Relaxed crystal structures

In2WN2 (P-3m1), relaxed in r2SCAN:
{"group": "P-3m1", "cell": {"a": 3.042, "c": 9.893}, "sites": [["In", "2d", "1/3", "2/3", 0.3414], ["W", "1a", 0, 0, 0], ["N", "2d", "1/3", "2/3", 0.1139]]}

In2WN2 (P63/mmc), relaxed in r2SCAN:
{"group": "P6_3/mmc", "cell": {"a": 2.987, "c": 20.223}, "sites": [["W", "2b", 0, 0, 0.25], ["N", "4f", "1/3", "2/3", 0.1913], ["In", "4f", "1/3", "2/3", 0.0842]]}

In2WN2 (Pmm2), relaxed in r2SCAN:
{"group": "Pmm2", "cell": {"a": 8.763, "b": 10.415, "c": 5.077}, "sites": [["In", "1a", 0, 0, 0], ["In", "1c", 0.5, 0, 0.0213], ["In", "2e", 0.2459, 0, 0.5112], ["In", "2g", 0, 0.2232, 0.4946], ["In", "2h", 0.5, 0.2157, 0.5416], ["In", "4i", 0.2483, 0.2151, 0.0197], ["W", "1b", 0, 0.5, 0.1041], ["W", "1d", 0.5, 0.5, 0.6163], ["W", "2f", 0.1683, 0.5, 0.6095], ["W", "2f", 0.3349, 0.5, 0.1152], ["N", "2g", 0, 0.3819, 0.7732], ["N", "2h", 0.5, 0.3817, 0.2802], ["N", "4i", 0.1629, 0.3792, 0.275], ["N", "4i", 0.3322, 0.3797, 0.7783]]}

InWN2 (P-6m2), no spin, relaxed in r2SCAN:
{"group": "P-6m2", "cell": {"a": 2.956, "c": 6.835}, "sites": [["W", "1a", 0, 0, 0], ["N", "2h", "1/3", "2/3", 0.174], ["In", "1d", "1/3", "2/3", 0.5]]}

In2W3N6 (P63/mcm), no spin, relaxed in r2SCAN:
{"group": "P6_3/mcm", "cell": {"a": 5.072, "c": 11.301}, "sites": [["In", "4d", "1/3", "2/3", 0], ["W", "6g", 0.3277, 0, 0.25], ["N", "12k", 0.6561, 0, 0.1374]]}

In2W2N3 (P63/mmc), no spin, relaxed in r2SCAN:
{"group": "P6_3/mmc", "cell": {"a": 2.935, "c": 25.897}, "sites": [["N", "2c", "1/3", "2/3", 0.25], ["W", "4e", 0, 0, 0.1954], ["N", "4f", "1/3", "2/3", 0.1492], ["In", "4f", "1/3", "2/3", 0.0634]]}

In2WN2 (P-6m2), relaxed in r2SCAN:
{"group": "P-6m2", "cell": {"a": 2.984, "c": 9.96}, "sites": [["W", "1a", 0, 0, 0], ["N", "2h", "1/3", "2/3", 0.1195], ["In", "2h", "1/3", "2/3", 0.3369]]}

In2WN2 (P63/mmc), relaxed in r2SCAN:
{"group": "P6_3/mmc", "cell": {"a": 2.984, "c": 19.915}, "sites": [["W", "2c", "1/3", "2/3", 0.25], ["N", "4e", 0, 0, 0.1902], ["In", "4e", 0, 0, 0.0815]]}

In2WN2 (R-3m), relaxed in r2SCAN:
{"group": "R-3m", "cell": {"a": 3.03, "c": 29.577}, "sites": [["In", "6c", 0, 0, 0.4473], ["W", "3a", 0, 0, 0], ["N", "6c", 0, 0, 0.3718]]}

In2WN2 (P-6), relaxed in r2SCAN:
{"group": "P-6", "cell": {"a": 5.82, "c": 33.535}, "sites": [["W", "1c", "1/3", "2/3", 0], ["W", "3j", 0.835, 0.1652, 0], ["N", "2g", 0, 0, 0.0367], ["N", "6l", 0.5009, 0.4987, 0.0374], ["In", "2g", 0, 0, 0.1013], ["In", "2h", "1/3", "2/3", 0.0871], ["In", "2i", "2/3", "1/3", 0.0855], ["In", "6l", 0.3636, -0.0004, 0.1756], ["In", "2g", 0, 0, 0.2494], ["In", "2h", "1/3", "2/3", 0.2639], ["In", "2i", "2/3", "1/3", 0.2652], ["N", "2g", 0, 0, 0.3139], ["N", "6l", 0.5009, 0.4988, 0.3133], ["W", "2h", "1/3", "2/3", 0.3511], ["W", "6l", 0.8348, 0.1653, 0.3507], ["N", "2g", 0, 0, 0.3868], ["N", "6l", 0.5008, 0.499, 0.3878], ["In", "2g", 0, 0, 0.452], ["In", "2h", "1/3", "2/3", 0.4401], ["In", "2i", "2/3", "1/3", 0.4377]]}

In2WN2 (P63/mmc), relaxed in r2SCAN+rVV10:
{"group": "P6_3/mmc", "cell": {"a": 2.975, "c": 19.803}, "sites": [["W", "2c", "1/3", "2/3", 0.25], ["N", "4e", 0, 0, 0.1898], ["In", "4e", 0, 0, 0.0809]]}

In2WN2 (Pmm2), relaxed in r2SCAN+rVV10:
{"group": "Pmm2", "cell": {"a": 8.718, "b": 10.319, "c": 5.069}, "sites": [["In", "1a", 0, 0, 0], ["In", "1c", 0.5, 0, 0.0215], ["In", "2e", 0.2459, 0, 0.5106], ["In", "2g", 0, 0.2213, 0.4894], ["In", "2h", 0.5, 0.2142, 0.5381], ["In", "4i", 0.248, 0.2134, 0.0149], ["W", "1b", 0, 0.5, 0.0995], ["W", "1d", 0.5, 0.5, 0.6107], ["W", "2f", 0.1683, 0.5, 0.6047], ["W", "2f", 0.3349, 0.5, 0.11], ["N", "2g", 0, 0.3805, 0.769], ["N", "2h", 0.5, 0.3803, 0.2743], ["N", "4i", 0.1631, 0.3779, 0.2703], ["N", "4i", 0.3324, 0.3783, 0.7726]]}
